Relaxed surfaces of Cu2GeZnS4 (I-4)

Miller indices refer to the conventional cell with roughly a = 5.4 Å, c = 10.6 Å. A slab's termination, or an adsorbate's site, needn't be the most stable one. Unless it was free, the lattice is the bulk crystal's, which may come from another functional.

A (101) slab (6 Cu, 3 Ge, 12 S and 3 Zn atoms), relaxed in r2SCAN with the first 8 atoms held:
24
Lattice="5.3067 0 0 -2.6533 5.8943 0 0 0 27.7527" pbc="T T F"
Cu 2.653 3.505 11.809
S 1.326 1.735 12.447
Cu 0 5.855 12.993
S -1.286 4.063 13.576
Ge 0 2.311 14.178
S 3.981 0.577 14.744
Zn 2.653 4.661 15.363
S 1.286 2.87 15.944
S 0.981 4.042 7.464
Cu 2.592 5.354 7.875
Cu 2.36 2.702 8.583
S 1.444 0.629 8.819
Ge 0.046 4.703 9.408
S -1.308 2.984 10.013
Zn 0.01 1.154 10.658
S 1.289 5.259 11.2
Cu 2.628 1.095 16.566
S -1.341 5.216 17.169
Cu 0.061 3.508 17.807
S 4.077 1.665 18.23
Ge 2.663 5.777 18.975
Zn 2.321 2.105 19.598
S 1.314 4.126 19.579
S 1.202 0.499 20.669

A (101) slab (12 Cu, 6 Ge, 24 S and 6 Zn atoms), relaxed in r2SCAN with the first 18 atoms held:
48
Lattice="6.464 0 0 -2.1074 9.678 0 0 0 28.3558" pbc="T T F"
Cu 4.286 0.981 11.809
Cu 0 5.82 11.809
S 3.216 2.918 12.447
S -1.07 7.757 12.447
Cu 1.054 2.435 12.993
Cu 3.232 7.274 12.993
S -0.053 4.344 13.576
S 2.126 9.183 13.576
Ge 4.286 3.89 14.178
Ge 0 8.729 14.178
S 1.07 0.972 14.744
S 3.248 5.811 14.744
Zn 5.339 0.506 15.363
Zn 1.054 5.345 15.363
S 4.267 2.488 15.944
S -0.019 7.327 15.944
Cu 2.107 1.961 16.547
Cu 4.286 6.8 16.547
S 5.383 2.272 7.576
S 1.188 6.911 7.583
Cu 5.935 0.266 7.947
Cu 3.546 1.652 8.716
Cu -0.653 6.445 8.663
S 2.113 3.364 8.751
S 4.285 8.079 8.858
Ge 0.034 2.924 9.392
Ge 2.091 7.645 9.366
S 5.409 4.801 10.069
S 1.134 9.617 10.066
Zn 3.172 4.347 10.526
Zn -1.082 9.223 10.574
S -0.021 1.515 11.209
S 2.161 6.316 11.233
S 0.983 3.86 17.183
S 3.231 8.754 17.244
Cu 5.304 3.338 17.797
Cu 1.092 8.196 17.76
S 2.066 0.444 18.29
S 4.139 5.27 18.254
Ge 6.378 0.159 18.925
Ge 2.022 4.745 18.943
S 0.901 6.663 19.49
Zn 3.173 1.881 19.624
S 5.423 2.013 19.656
Zn -1.384 6.673 19.693
Cu 2.471 7.731 20.416
S 2.155 3.536 20.737
S 4.4 8.517 20.813

A (112) slab (8 Cu, 4 Ge, 16 S and 4 Zn atoms), relaxed in r2SCAN with the first 16 atoms held:
32
Lattice="6.464 0 0 0 7.5048 0 0 0 24.1067" pbc="T T F"
S 6.445 3.78 10.125
S 3.248 1.847 10.152
S 3.216 5.658 10.198
S 6.411 7.477 10.173
Ge 4.286 0 10.926
Zn 1.054 1.876 10.926
Cu 4.286 3.752 10.926
Cu 1.054 5.629 10.926
S 4.267 0.028 13.181
S 4.233 3.724 13.229
S 1.07 5.599 13.207
S 1.038 1.906 13.253
Cu 2.107 0 13.981
Cu 5.339 1.876 13.981
Ge 2.107 3.752 13.981
Zn 5.339 5.629 13.981
S 2.132 0.071 7.11
S 5.394 1.932 7.09
S 2.095 3.734 7.111
S 5.436 5.611 7.076
Cu 0.028 0.045 7.777
Cu 3.23 1.859 7.79
Ge 6.439 3.757 7.829
Zn 3.195 5.683 7.78
S 5.387 1.711 16.308
S 2.103 3.725 16.255
S 5.362 5.628 16.325
S 1.925 7.418 16.312
Zn 3.182 1.724 16.461
Cu 6.346 3.668 16.468
Cu 3.19 5.655 16.481
Ge 6.348 7.412 17.547

A (213) slab (12 Cu, 6 Ge, 24 S and 6 Zn atoms), relaxed in r2SCAN with the first 18 atoms held:
48
Lattice="6.464 0 0 2.1783 11.6644 0 0 0 25.6471" pbc="T T F"
Zn 7.518 8.253 10.714
S 1.038 0.429 11.002
Cu 4.286 10.064 11.205
S 4.233 2.191 11.454
Cu 5.339 0.21 11.697
S 1.07 4.006 11.925
Ge 2.107 2.021 12.188
S 4.267 5.879 12.406
Zn 5.339 3.831 12.68
S 7.502 7.672 12.967
Cu 2.107 5.642 13.171
S 4.233 9.434 13.42
Cu 5.339 7.453 13.663
S 7.534 11.249 13.891
Ge 2.107 9.263 14.154
S 2.089 1.457 14.372
Zn 5.339 11.074 14.645
S 5.323 3.25 14.933
S 5.45 9.58 6.833
S 2.161 11.067 7.496
S 3.307 1.273 7.985
Cu 5.973 7.891 7.994
Cu 3.593 9.465 8.082
Ge 6.518 10.984 8.22
S 6.456 3.065 8.46
Zn 1.067 1.095 8.669
S 3.25 4.867 8.924
Cu 4.377 2.887 9.191
Cu 1.15 4.485 9.647
S 6.413 6.522 9.56
S 3.24 8.396 9.982
Ge 4.227 6.353 10.197
S 6.449 10.303 10.436
Cu 6.385 1.195 15.221
S 2.031 4.875 15.325
Cu 3.213 2.9 15.756
S 5.367 6.794 15.881
Zn 3.133 6.652 16.066
Ge 6.388 4.787 16.204
S 2.132 8.673 16.36
Cu 6.382 8.612 16.577
S 5.366 10.52 16.904
Cu 3.188 10.526 17.072
S 6.257 0.621 17.442
Zn 1.049 2.403 18.033
S 3.273 2.419 17.952
S 6.468 4.397 18.31
Ge 4.133 0.356 18.557
